Relaxed structures from a DFT study of Cl2 adsorbed on amorphous HfO2 with 6.7 OH per nm²

They can include metastable forms and reference structures, such as a clean host or a free molecule. Learned potentials proposed many of the starting structures, and made any amorphous part.

A slab (Cl2H14Hf28O63), relaxed in r2SCAN+rVV10 with the first 49 atoms held:
107
Lattice="11.0452 0 0 -0.3012 10.8186 0 0 0 30" pbc="T T F"
H 3.936 6.808 5
O 4.146 7.473 5.655
H 0.503 1.544 6.021
H 2.618 3.776 6.006
O 1.034 0.885 6.479
O 1.971 3.436 6.627
H 6.892 8.544 6.691
O 1.544 9.102 6.869
O 9.528 8.735 7.066
Hf 3.057 7.979 7.209
H 4.377 10.627 7.22
O 2.018 6.307 7.3
O 4.565 9.685 7.311
O 6.901 8.257 7.61
Hf -0.088 9.996 7.559
O 10.165 4.413 7.75
Hf 2.333 1.742 7.914
O 4.261 1.958 7.916
Hf 1.026 4.792 7.981
H 6.879 6.044 7.958
O 9.872 0.572 8.287
O 6.962 5.309 8.578
O 7.571 2.533 8.751
Hf 8.725 8.243 8.782
O 1.72 0.124 8.932
Hf 5.617 9.168 9.042
O 1.548 3.061 9.13
Hf 8.717 4.309 9.109
O 3.958 7.954 9.117
Hf 5.618 2.347 9.356
O 9.403 6.454 9.389
O 10.53 9.066 9.431
O 5.564 0.263 9.567
Hf 8.797 1.012 9.78
O 7.66 9.826 9.836
O 0.983 5.385 9.872
O 5.046 4.194 9.951
O 6.887 7.56 9.973
O 9.74 2.813 10.215
Hf 6.206 5.764 10.69
O 1.466 8.172 10.661
Hf 0.733 10.249 10.7
Hf -0.152 6.857 10.828
Hf 0.517 3.438 10.92
O 7.726 4.499 10.956
O 4.279 2.079 11.061
O 6.846 1.814 11.203
Hf 3.387 7.977 11.179
O 5.192 9.052 11.168
O 9.963 0.172 11.259
O 0.998 1.483 11.34
O 4.176 6.125 11.345
Hf 5.17 0.301 11.636
O 10.282 5.051 11.603
O 2.787 10.185 11.559
Hf 7.388 8.705 11.748
Hf 4.041 3.959 11.807
O 9.418 8.099 11.803
O 2.08 3.986 12.146
O 6.743 6.91 12.471
O 6.705 10.47 12.498
Hf 7.485 3.152 12.587
O 5.804 4.316 12.597
O 0.445 9.91 12.729
O 0.402 6.847 12.943
Hf 10.778 1.069 12.981
O -0.045 3.162 13.158
O 8.861 1.756 13.271
O 3.008 8.12 13.257
O 4.465 0.085 13.533
Hf 10.217 5.138 13.589
O 8.27 4.734 13.776
Hf 10.149 8.616 13.758
O 7.949 8.78 13.847
Hf 2.248 10.101 13.756
O 3.88 2.813 13.887
H 5.799 4.909 13.907
O 6.535 1.901 14.032
O 1.552 1.234 14.07
Hf 1.881 3.311 14.098
O 3.192 5.251 14.102
Hf 7.902 0.172 14.16
Hf 7.441 6.729 14.383
Hf 1.915 6.85 14.382
O 9.62 10.54 14.388
O 9.484 6.844 14.623
O 5.88 5.362 14.833
O 0.756 4.991 14.881
O 0.989 8.656 14.869
Hf 4.859 1.436 14.977
O 6.492 0.009 15.703
O 3.084 10.801 15.695
Hf 4.209 4.857 15.853
O 6.702 7.649 15.989
H 6.056 9.928 16.045
O 2.62 3.407 16.144
Cl 10.244 3.64 16.129
O 2.909 6.56 16.214
H 2.748 0.12 16.402
O 5.233 3.01 16.41
H 6.183 3.142 16.524
H 6.135 7.171 16.613
Cl 8.763 2.336 16.799
H 1.95 3.635 16.797
H 3.051 7.052 17.026
O 4.907 5.724 17.531
H 5.535 5.27 18.097

A slab (Cl2H14Hf28O63), relaxed in r2SCAN+rVV10 with the first 49 atoms held:
107
Lattice="11.0452 0 0 -0.3012 10.8186 0 0 0 30" pbc="T T F"
H 3.936 6.808 5
O 4.146 7.473 5.655
H 0.503 1.544 6.021
H 2.618 3.776 6.006
O 1.034 0.885 6.479
O 1.971 3.436 6.627
H 6.892 8.544 6.691
O 1.544 9.102 6.869
O 9.528 8.735 7.066
Hf 3.057 7.979 7.209
H 4.377 10.627 7.22
O 2.018 6.307 7.3
O 4.565 9.685 7.311
O 6.901 8.257 7.61
Hf -0.088 9.996 7.559
O 10.165 4.413 7.75
Hf 2.333 1.742 7.914
O 4.261 1.958 7.916
Hf 1.026 4.792 7.981
H 6.879 6.044 7.958
O 9.872 0.572 8.287
O 6.962 5.309 8.578
O 7.571 2.533 8.751
Hf 8.725 8.243 8.782
O 1.72 0.124 8.932
Hf 5.617 9.168 9.042
O 1.548 3.061 9.13
Hf 8.717 4.309 9.109
O 3.958 7.954 9.117
Hf 5.618 2.347 9.356
O 9.403 6.454 9.389
O 10.53 9.066 9.431
O 5.564 0.263 9.567
Hf 8.797 1.012 9.78
O 7.66 9.826 9.836
O 0.983 5.385 9.872
O 5.046 4.194 9.951
O 6.887 7.56 9.973
O 9.74 2.813 10.215
Hf 6.206 5.764 10.69
O 1.466 8.172 10.661
Hf 0.733 10.249 10.7
Hf -0.152 6.857 10.828
Hf 0.517 3.438 10.92
O 7.726 4.499 10.956
O 4.279 2.079 11.061
O 6.846 1.814 11.203
Hf 3.387 7.977 11.179
O 5.192 9.052 11.168
O 9.958 0.168 11.262
O 0.98 1.481 11.338
O 4.176 6.115 11.328
O 2.798 10.182 11.543
Hf 5.143 0.294 11.639
O 10.296 5.041 11.609
Hf 7.389 8.7 11.742
Hf 4.026 4.002 11.775
O 9.414 8.099 11.795
O 2.086 3.88 12.156
O 6.757 6.889 12.471
O 6.692 10.46 12.484
Hf 7.47 3.107 12.585
O 5.785 4.262 12.59
O 0.455 9.91 12.727
O 0.401 6.871 12.922
Hf 10.793 1.071 12.992
O -0.065 3.161 13.238
O 3.025 8.118 13.239
O 8.862 1.736 13.255
O 4.435 0.138 13.534
Hf 10.255 5.166 13.597
O 8.283 4.683 13.832
Hf 10.17 8.605 13.755
O 7.94 8.779 13.842
Hf 2.249 10.094 13.768
H 5.776 4.951 13.857
O 6.547 1.86 14.048
O 3.208 5.205 14.001
Hf 7.912 0.142 14.138
O 1.576 1.228 14.066
O 3.906 2.858 14.247
Hf 1.874 3.333 14.161
Hf 1.952 6.808 14.377
Hf 7.412 6.758 14.406
O 9.631 10.527 14.386
O 9.459 6.845 14.608
O 0.77 5.058 14.822
O 5.85 5.397 14.776
O 0.999 8.628 14.857
Hf 4.928 1.344 15.08
O 3.112 10.709 15.712
O 6.246 10.732 15.704
Hf 4.224 4.697 15.791
Cl 8.338 3.939 15.992
O 6.628 7.702 15.973
H 6.156 9.812 16.02
O 2.408 3.576 16.231
O 2.984 6.472 16.163
H 2.516 10.772 16.463
O 5.132 2.855 16.556
H 6.066 7.18 16.568
H 1.737 4.1 16.685
H 3.189 6.934 16.979
H 5.838 2.911 17.211
O 4.981 5.574 17.442
Cl 8.208 3.29 17.991
H 5.671 5.192 17.99

A slab (Cl2H14Hf28O63), relaxed in r2SCAN+rVV10 with the first 49 atoms held:
107
Lattice="11.0452 0 0 -0.3012 10.8186 0 0 0 30" pbc="T T F"
H 3.936 6.808 5
O 4.146 7.473 5.655
H 0.503 1.544 6.021
H 2.618 3.776 6.006
O 1.034 0.885 6.479
O 1.971 3.436 6.627
H 6.892 8.544 6.691
O 1.544 9.102 6.869
O 9.528 8.735 7.066
Hf 3.057 7.979 7.209
H 4.377 10.627 7.22
O 2.018 6.307 7.3
O 4.565 9.685 7.311
O 6.901 8.257 7.61
Hf -0.088 9.996 7.559
O 10.165 4.413 7.75
Hf 2.333 1.742 7.914
O 4.261 1.958 7.916
Hf 1.026 4.792 7.981
H 6.879 6.044 7.958
O 9.872 0.572 8.287
O 6.962 5.309 8.578
O 7.571 2.533 8.751
Hf 8.725 8.243 8.782
O 1.72 0.124 8.932
Hf 5.617 9.168 9.042
O 1.548 3.061 9.13
Hf 8.717 4.309 9.109
O 3.958 7.954 9.117
Hf 5.618 2.347 9.356
O 9.403 6.454 9.389
O 10.53 9.066 9.431
O 5.564 0.263 9.567
Hf 8.797 1.012 9.78
O 7.66 9.826 9.836
O 0.983 5.385 9.872
O 5.046 4.194 9.951
O 6.887 7.56 9.973
O 9.74 2.813 10.215
Hf 6.206 5.764 10.69
O 1.466 8.172 10.661
Hf 0.733 10.249 10.7
Hf -0.152 6.857 10.828
Hf 0.517 3.438 10.92
O 7.726 4.499 10.956
O 4.279 2.079 11.061
O 6.846 1.814 11.203
Hf 3.387 7.977 11.179
O 5.192 9.052 11.168
O 9.963 0.165 11.258
O 0.983 1.48 11.336
O 4.176 6.115 11.326
O 2.8 10.183 11.545
Hf 5.141 0.294 11.636
O 10.3 5.042 11.615
Hf 7.387 8.704 11.742
Hf 4.029 4.006 11.775
O 9.411 8.098 11.792
O 2.091 3.878 12.158
O 6.742 6.893 12.471
O 6.689 10.463 12.486
Hf 7.472 3.109 12.585
O 5.782 4.257 12.603
O 0.456 9.908 12.727
O 0.395 6.875 12.924
Hf 10.796 1.069 12.989
O 8.864 1.732 13.238
O -0.059 3.158 13.229
O 3.031 8.12 13.236
O 4.437 0.146 13.536
Hf 10.252 5.159 13.608
O 8.26 4.701 13.8
Hf 10.168 8.602 13.752
O 7.942 8.779 13.837
Hf 2.251 10.093 13.768
H 5.812 4.897 13.911
O 3.232 5.208 14.004
Hf 7.917 0.143 14.137
O 1.58 1.226 14.065
O 6.563 1.868 14.073
Hf 1.877 3.328 14.162
O 3.912 2.858 14.275
Hf 7.408 6.747 14.392
Hf 1.956 6.807 14.371
O 9.633 10.527 14.385
O 9.452 6.844 14.609
O 0.793 5.064 14.804
O 5.892 5.341 14.831
O 1.004 8.626 14.855
Hf 4.935 1.335 15.085
O 3.116 10.7 15.713
O 6.251 10.718 15.705
Hf 4.21 4.691 15.799
Cl 8.912 3.837 15.855
O 6.605 7.704 15.949
H 6.16 9.791 16
O 2.393 3.574 16.236
O 2.983 6.474 16.159
H 6.034 7.191 16.543
H 2.515 10.766 16.461
O 5.106 2.836 16.582
H 1.706 4.077 16.689
H 3.176 6.929 16.982
H 5.695 2.872 17.338
O 4.938 5.567 17.471
Cl 9.783 3.116 17.613
H 5.646 5.227 18.02

A slab (Cl2H14Hf28O63), relaxed in r2SCAN+rVV10 with the first 49 atoms held:
107
Lattice="11.0452 0 0 -0.3012 10.8186 0 0 0 30" pbc="T T F"
H 3.936 6.808 5
O 4.146 7.473 5.655
H 0.503 1.544 6.021
H 2.618 3.776 6.006
O 1.034 0.885 6.479
O 1.971 3.436 6.627
H 6.892 8.544 6.691
O 1.544 9.102 6.869
O 9.528 8.735 7.066
Hf 3.057 7.979 7.209
H 4.377 10.627 7.22
O 2.018 6.307 7.3
O 4.565 9.685 7.311
O 6.901 8.257 7.61
Hf -0.088 9.996 7.559
O 10.165 4.413 7.75
Hf 2.333 1.742 7.914
O 4.261 1.958 7.916
Hf 1.026 4.792 7.981
H 6.879 6.044 7.958
O 9.872 0.572 8.287
O 6.962 5.309 8.578
O 7.571 2.533 8.751
Hf 8.725 8.243 8.782
O 1.72 0.124 8.932
Hf 5.617 9.168 9.042
O 1.548 3.061 9.13
Hf 8.717 4.309 9.109
O 3.958 7.954 9.117
Hf 5.618 2.347 9.356
O 9.403 6.454 9.389
O 10.53 9.066 9.431
O 5.564 0.263 9.567
Hf 8.797 1.012 9.78
O 7.66 9.826 9.836
O 0.983 5.385 9.872
O 5.046 4.194 9.951
O 6.887 7.56 9.973
O 9.74 2.813 10.215
Hf 6.206 5.764 10.69
O 1.466 8.172 10.661
Hf 0.733 10.249 10.7
Hf -0.152 6.857 10.828
Hf 0.517 3.438 10.92
O 7.726 4.499 10.956
O 4.279 2.079 11.061
O 6.846 1.814 11.203
Hf 3.387 7.977 11.179
O 5.192 9.052 11.168
O 9.957 0.169 11.262
O 0.98 1.482 11.338
O 4.175 6.115 11.328
O 2.798 10.182 11.543
Hf 5.143 0.294 11.638
O 10.296 5.042 11.609
Hf 7.389 8.7 11.742
Hf 4.026 4.001 11.774
O 9.415 8.101 11.794
O 2.086 3.881 12.154
O 6.758 6.89 12.47
O 6.691 10.461 12.484
Hf 7.47 3.107 12.585
O 5.785 4.264 12.588
O 0.455 9.912 12.727
O 0.401 6.872 12.921
Hf 10.793 1.072 12.992
O -0.066 3.162 13.238
O 3.025 8.119 13.24
O 8.862 1.737 13.256
O 4.435 0.141 13.534
Hf 10.254 5.168 13.597
O 8.282 4.683 13.835
H 5.769 4.957 13.849
Hf 10.169 8.607 13.754
O 7.94 8.78 13.842
Hf 2.25 10.096 13.768
O 3.204 5.207 14.001
Hf 7.911 0.142 14.138
O 1.576 1.23 14.066
O 6.548 1.863 14.05
O 3.907 2.861 14.242
Hf 1.873 3.335 14.161
Hf 1.95 6.81 14.377
Hf 7.412 6.759 14.408
O 9.63 10.528 14.386
O 9.46 6.847 14.605
O 0.768 5.059 14.823
O 5.842 5.406 14.767
O 0.998 8.63 14.857
Hf 4.927 1.348 15.079
O 3.112 10.712 15.711
O 6.245 10.735 15.704
Hf 4.224 4.702 15.79
Cl 8.313 4.005 16.013
O 6.627 7.704 15.974
H 6.154 9.815 16.021
O 2.408 3.578 16.23
O 2.981 6.474 16.164
H 2.517 10.774 16.464
O 5.127 2.859 16.555
H 6.064 7.181 16.568
H 1.737 4.102 16.682
H 3.19 6.941 16.977
H 5.821 2.92 17.222
O 4.988 5.582 17.436
Cl 8.15 3.445 18.038
H 5.688 5.203 17.974
